Relaxed crystal structures

MgGa2 (I41/amd), relaxed in r2SCAN:
{"group": "I4_1/amd", "origin": 1, "cell": {"a": 4.144, "c": 25.299}, "sites": [["Mg", "8e", 0, 0, 0.0795], ["Ga", "8e", 0, 0, 0.2501], ["Ga", "8e", 0, 0, 0.4147]]}

MgIn2 (I41/amd), relaxed in r2SCAN:
{"group": "I4_1/amd", "origin": 1, "cell": {"a": 4.546, "c": 27.635}, "sites": [["Mg", "8e", 0, 0, 0.0822], ["In", "8e", 0, 0, 0.2506], ["In", "8e", 0, 0, 0.4141]]}

Mg6PdCu2 (I4/mmm), relaxed in r2SCAN:
{"group": "I4/mmm", "cell": {"a": 3.198, "c": 30.996}, "sites": [["Pd", "2a", 0, 0, 0], ["Mg", "4e", 0, 0, 0.4516], ["Mg", "4e", 0, 0, 0.1186], ["Cu", "4e", 0, 0, 0.3332], ["Mg", "4e", 0, 0, 0.215]]}

MgIn2 (I41/amd), relaxed in PBE:
{"group": "I4_1/amd", "origin": 1, "cell": {"a": 4.545, "c": 28.892}, "sites": [["Mg", "8e", 0, 0, 0.083], ["In", "8e", 0, 0, 0.2508], ["In", "8e", 0, 0, 0.414]]}

Mg4In4Sn (I4/mmm), relaxed in r2SCAN:
{"group": "I4/mmm", "cell": {"a": 3.256, "c": 39.482}, "sites": [["Sn", "2a", 0, 0, 0], ["Mg", "4e", 0, 0, 0.4444], ["In", "4e", 0, 0, 0.1099], ["Mg", "4e", 0, 0, 0.3362], ["In", "4e", 0, 0, 0.2192]]}

MgIn2 (P4/mmm), relaxed in r2SCAN:
{"group": "P4/mmm", "cell": {"a": 4.56, "c": 13.689}, "sites": [["Mg", "1a", 0, 0, 0], ["Mg", "1c", 0.5, 0.5, 0], ["In", "4i", 0, 0.5, 0.159], ["Mg", "2g", 0, 0, 0.3292], ["In", "2h", 0.5, 0.5, 0.3287], ["In", "2e", 0, 0.5, 0.5]]}
